Relaxed structures: P21/m ZrTe3(001) on P6/mmm AlB2(10-11)

2 cells of ZrTe3(001) on 4 of AlB2(10-11), with [100] along [1-210]; the film is strained by +4.9% and +1.0% in the plane and −1.6% along its normal. The learned potential PET-MAD placed the film on the substrate, for up to three pairs of terminations. DFT then relaxed up to 6 Å on each side of the interface, with the rest of the substrate held and the rest of the film rigid, and the same atoms of each slab alone.

The interface (24 Al, 48 B, 24 Te and 8 Zr atoms), relaxed in r2SCAN+rVV10:
104
Lattice="-5.9766 0 0 0 -8.332 0 0 0 43.2" pbc="T T F"
B -2.991 -6.354 6.699
B -0.003 -6.354 6.699
B -4.485 -2.188 6.699
B -1.497 -2.188 6.699
Al -4.488 -8.024 6.843
Al -1.5 -8.024 6.843
Al -2.994 -3.858 6.843
Al -0.006 -3.858 6.843
B -4.485 -5.745 7.211
B -1.496 -5.745 7.211
B -2.991 -1.579 7.211
B -0.002 -1.579 7.211
B -4.48 -4.662 8.589
B -1.491 -4.662 8.589
B -5.974 -0.496 8.589
B -2.985 -0.496 8.589
Al -2.988 -6.438 8.928
Al 0 -6.438 8.928
Al -4.482 -2.272 8.928
Al -1.494 -2.272 8.928
B -4.48 -8.277 9.237
B -1.492 -8.277 9.237
B -5.974 -4.111 9.237
B -2.986 -4.111 9.237
B -4.481 -7.176 10.576
B -1.493 -7.176 10.576
B -5.976 -3.01 10.576
B -2.987 -3.01 10.576
Al -4.482 -4.823 10.921
Al -1.494 -4.823 10.921
Al -2.988 -0.657 10.921
Al 0 -0.657 10.921
B -2.988 -6.638 11.259
B 0 -6.638 11.259
B -4.482 -2.472 11.259
B -1.494 -2.472 11.259
B -2.988 -5.566 12.611
B 0 -5.566 12.611
B -4.482 -1.4 12.611
B -1.494 -1.4 12.611
Al -4.438 -7.361 12.97
Al -1.452 -7.365 12.968
Al -3.03 -3.199 12.968
Al -0.043 -3.195 12.969
B -4.495 -4.997 13.265
B -1.506 -4.998 13.265
B -5.964 -0.831 13.265
B -2.976 -0.832 13.265
B -5.899 -8.054 14.596
B -2.912 -8.056 14.594
B -4.56 -3.888 14.595
B -1.571 -3.89 14.594
Al -5.906 -5.737 14.969
Al -2.914 -5.74 14.987
Al -4.553 -1.572 14.969
Al -1.569 -1.574 14.986
B -1.394 -7.558 15.298
B -4.38 -7.545 15.295
B -3.089 -3.392 15.297
B -0.103 -3.38 15.294
B -1.313 -6.411 16.647
B -3.169 -2.247 16.647
B -4.297 -6.419 16.661
B -0.185 -2.254 16.661
B -5.778 -5.791 17.171
B -2.785 -5.785 17.189
B -4.68 -1.627 17.171
B -1.697 -1.62 17.188
Al -4.236 -4.183 17.466
Al -1.223 -4.2 17.535
Al -3.259 -0.034 17.534
Al -0.245 -0.017 17.461
Te -0.603 -7.976 20.222
Te -3.881 -3.81 20.226
Te -3.614 -7.996 20.311
Te -0.871 -3.83 20.308
Zr -5.216 -5.896 21.84
Zr -5.248 -1.73 21.84
Te -2.233 -5.908 23.01
Te -2.236 -1.741 23.01
Te -5.219 -7.992 23.983
Te -5.245 -3.826 23.983
Zr -2.24 -7.995 25.129
Zr -2.24 -3.829 25.129
Te -3.64 -5.906 26.752
Te -0.897 -5.916 26.849
Te -0.897 -1.75 26.849
Te -3.64 -1.74 26.752
Te -5.196 -7.97 30.103
Te -5.196 -3.804 30.103
Te -2.456 -8.017 30.203
Te -2.456 -3.851 30.203
Zr -3.858 -5.92 31.827
Zr -3.858 -1.754 31.827
Te -0.852 -5.908 32.937
Te -0.852 -1.742 32.937
Te -3.853 -8 33.966
Te -3.853 -3.834 33.966
Zr -0.856 -7.994 35.082
Zr -0.856 -3.828 35.082
Te -2.245 -5.905 36.714
Te -2.245 -1.739 36.714
Te -5.48 -5.916 36.767
Te -5.48 -1.75 36.767

The strained slab of P21/m ZrTe3(001) alone (24 Te and 8 Zr atoms), relaxed in r2SCAN+rVV10:
32
Lattice="-5.9766 0 0 0 -8.332 0 0 0 30.24" pbc="T T F"
Te -3.859 -8.147 6.828
Te -0.623 -8.14 6.821
Te -3.854 -3.981 6.838
Te -0.617 -3.974 6.812
Zr -5.233 -6.06 8.514
Zr -5.233 -1.894 8.514
Te -2.239 -6.059 9.625
Te -2.239 -1.893 9.625
Te -5.235 -8.143 10.65
Te -5.236 -3.977 10.65
Zr -2.242 -8.142 11.765
Zr -2.242 -3.976 11.765
Te -3.642 -6.053 13.388
Te -3.642 -1.887 13.388
Te -0.899 -6.063 13.485
Te -0.899 -1.897 13.485
Te -5.198 -8.117 16.739
Te -5.198 -3.951 16.739
Te -2.458 -8.164 16.839
Te -2.458 -3.998 16.839
Zr -3.86 -6.067 18.463
Zr -3.86 -1.901 18.463
Te -0.854 -6.055 19.572
Te -0.854 -1.889 19.572
Te -3.855 -8.147 20.602
Te -3.855 -3.981 20.602
Zr -0.858 -8.141 21.718
Zr -0.858 -3.975 21.718
Te -2.247 -6.052 23.349
Te -2.247 -1.886 23.349
Te -5.482 -6.063 23.402
Te -5.482 -1.897 23.402
